Relaxed structures: Pt4B

Films of Pt4B with (0001) faces were cut to different thicknesses. Each has the bulk's composition, and bare surfaces. The in-plane lattice was held at the bulk's, and all atoms relaxed.

The (0001) surface of Pt4B (R-3m), 5.3 Å film, relaxed in r2SCAN:
10
Lattice="5.5549 0 0 -2.7774 4.8106 0 0 0 15.8805" pbc="T T F"
Pt 1.389 0.802 6.461
Pt 4.166 0.802 6.461
Pt 2.777 3.207 6.461
Pt 0 3.207 6.571
B 0 0 7.94
B 2.777 1.604 7.94
Pt 0 3.207 9.309
Pt 1.389 0.802 9.419
Pt 4.166 0.802 9.419
Pt 2.777 3.207 9.419

The (0001) surface of Pt4B (R-3m), 5.3 Å film, relaxed in PBEsol:
10
Lattice="5.5217 0 0 -2.7608 4.7819 0 0 0 15.8805" pbc="T T F"
Pt 1.38 0.797 6.459
Pt 4.141 0.797 6.459
Pt 2.761 3.188 6.459
Pt 0 3.188 6.579
B 0 0 7.94
B 2.761 1.594 7.94
Pt 0 3.188 9.302
Pt 1.38 0.797 9.421
Pt 4.141 0.797 9.421
Pt 2.761 3.188 9.421

The (0001) surface of Pt4B (R-3m), 10.5 Å film, relaxed in r2SCAN:
20
Lattice="5.5549 0 0 -2.7774 4.8106 0 0 0 21.139" pbc="T T F"
Pt 1.386 0.8 6.444
Pt 4.168 0.8 6.444
Pt 2.777 3.21 6.444
Pt 0 3.207 6.537
B 0 0 7.88
B 2.777 1.604 7.872
Pt 0 3.207 9.305
Pt 1.396 0.806 9.371
Pt 4.158 0.806 9.371
Pt 2.777 3.198 9.371
Pt 0 1.612 11.768
Pt 2.777 1.604 11.834
Pt -1.381 4.004 11.768
Pt 1.381 4.004 11.768
B 0 0 13.259
B 0 3.207 13.267
Pt 2.777 1.604 14.602
Pt 0 1.601 14.695
Pt -1.391 4.01 14.695
Pt 1.391 4.01 14.695

The (0001) surface of Pt4B (R-3m), 10.5 Å film, relaxed in PBEsol:
20
Lattice="5.5217 0 0 -2.7608 4.7819 0 0 0 21.139" pbc="T T F"
Pt 1.378 0.796 6.456
Pt 4.143 0.796 6.456
Pt 2.761 3.19 6.456
Pt 0 3.188 6.566
B 0 0 7.895
B 2.761 1.594 7.887
Pt 0 3.188 9.306
Pt 1.388 0.801 9.386
Pt 4.134 0.801 9.386
Pt 2.761 3.179 9.386
Pt 0 1.603 11.753
Pt 2.761 1.594 11.833
Pt -1.373 3.981 11.753
Pt 1.373 3.981 11.753
B 0 0 13.244
B 0 3.188 13.252
Pt 2.761 1.594 14.573
Pt 0 1.592 14.683
Pt -1.383 3.986 14.683
Pt 1.383 3.986 14.683

The (0001) surface of Pt4B (R-3m), 15.8 Å film, relaxed in r2SCAN:
30
Lattice="5.5549 0 0 -2.7774 4.8106 0 0 0 26.3976" pbc="T T F"
Pt 1.39 0.803 6.423
Pt 4.165 0.803 6.423
Pt 2.777 3.205 6.423
Pt 0 3.207 6.504
B 0 0 7.868
B 2.777 1.604 7.85
Pt 0 3.207 9.312
Pt 1.391 0.803 9.357
Pt 4.163 0.803 9.357
Pt 2.777 3.204 9.357
Pt 0 1.618 11.767
Pt 2.777 1.604 11.833
Pt -1.376 4.002 11.767
Pt 1.376 4.002 11.767
B 0 0 13.18
B 0 3.207 13.218
Pt 0 1.589 14.631
Pt 2.777 1.604 14.564
Pt -1.401 4.016 14.631
Pt 1.401 4.016 14.631
Pt 2.777 0.003 17.041
Pt 1.391 2.404 17.041
Pt 4.163 2.404 17.041
Pt 0 0 17.085
B 2.777 1.604 18.548
B 0 3.207 18.529
Pt 0 0 19.893
Pt 2.777 0.002 19.975
Pt 1.39 2.404 19.975
Pt 4.165 2.404 19.975

The (0001) surface of Pt4B (R-3m), 15.8 Å film, relaxed in PBEsol:
30
Lattice="5.5217 0 0 -2.7608 4.7819 0 0 0 26.3976" pbc="T T F"
Pt 1.382 0.798 6.448
Pt 4.14 0.798 6.448
Pt 2.761 3.186 6.448
Pt 0 3.188 6.554
B 0 0 7.895
B 2.761 1.594 7.879
Pt 0 3.188 9.324
Pt 1.383 0.799 9.385
Pt 4.138 0.799 9.385
Pt 2.761 3.185 9.385
Pt 0 1.608 11.764
Pt 2.761 1.594 11.844
Pt -1.369 3.978 11.764
Pt 1.369 3.978 11.764
B 0 0 13.181
B 0 3.188 13.216
Pt 0 1.58 14.634
Pt 2.761 1.594 14.554
Pt -1.392 3.992 14.634
Pt 1.392 3.992 14.634
Pt 2.761 0.003 17.013
Pt 1.383 2.389 17.013
Pt 4.138 2.389 17.013
Pt 0 0 17.073
B 2.761 1.594 18.519
B 0 3.188 18.502
Pt 0 0 19.844
Pt 2.761 0.002 19.949
Pt 1.382 2.39 19.949
Pt 4.14 2.39 19.949

The (0001) surface of Pt4B (R-3m), 21.0 Å film, relaxed in r2SCAN:
40
Lattice="5.5549 0 0 -2.7774 4.8106 0 0 0 31.6562" pbc="T T F"
Pt 1.39 0.802 6.404
Pt 4.165 0.802 6.404
Pt 2.777 3.206 6.404
Pt 0 3.207 6.48
B 2.777 1.604 7.832
B 0 0 7.852
Pt 1.391 0.803 9.337
Pt 4.164 0.803 9.337
Pt 0 3.207 9.29
Pt 2.777 3.204 9.337
Pt 0 1.615 11.747
Pt -1.379 4.003 11.747
Pt 1.379 4.003 11.747
Pt 2.777 1.604 11.816
B 0 0 13.166
B 0 3.207 13.2
Pt 0 1.598 14.62
Pt 2.777 1.604 14.574
Pt -1.394 4.012 14.62
Pt 1.394 4.012 14.62
Pt 2.777 0.006 17.037
Pt 1.394 2.402 17.037
Pt 4.161 2.402 17.037
Pt 0 0 17.082
B 2.777 1.604 18.49
B 0 3.207 18.456
Pt 0 0 19.84
Pt -1.379 2.411 19.909
Pt 1.379 2.411 19.909
Pt 0 4.799 19.909
Pt 1.386 0.8 22.319
Pt 4.168 0.8 22.319
Pt 2.777 3.21 22.319
Pt 0 3.207 22.366
B 0 0 23.824
B 2.777 1.604 23.804
Pt 0 3.207 25.176
Pt 1.388 0.801 25.252
Pt 4.167 0.801 25.252
Pt 2.777 3.208 25.252

The (0001) surface of Pt4B (R-3m), 21.0 Å film, relaxed in PBEsol:
40
Lattice="5.5217 0 0 -2.7608 4.7819 0 0 0 31.6562" pbc="T T F"
Pt 1.382 0.798 6.445
Pt 4.14 0.798 6.445
Pt 2.761 3.187 6.445
Pt 0 3.188 6.545
B 0 0 7.893
B 2.761 1.594 7.876
Pt 0 3.188 9.315
Pt 1.383 0.798 9.38
Pt 4.139 0.798 9.38
Pt 2.761 3.185 9.38
Pt 0 1.605 11.758
Pt 2.761 1.594 11.843
Pt -1.371 3.979 11.758
Pt 1.371 3.979 11.758
B 0 0 13.181
B 0 3.188 13.212
Pt 0 1.589 14.635
Pt 2.761 1.594 14.574
Pt -1.385 3.988 14.635
Pt 1.385 3.988 14.635
Pt 2.761 0.005 17.021
Pt 1.385 2.388 17.021
Pt 4.137 2.388 17.021
Pt 0 0 17.082
B 0 3.188 18.445
B 2.761 1.594 18.475
Pt 0 0 19.813
Pt -1.371 2.397 19.898
Pt 1.371 2.397 19.898
Pt 0 4.771 19.898
Pt 1.378 0.795 22.276
Pt 4.144 0.795 22.276
Pt 0 3.188 22.341
Pt 2.761 3.191 22.276
B 0 0 23.78
B 2.761 1.594 23.763
Pt 0 3.188 25.111
Pt 1.379 0.796 25.211
Pt 4.142 0.796 25.211
Pt 2.761 3.189 25.211
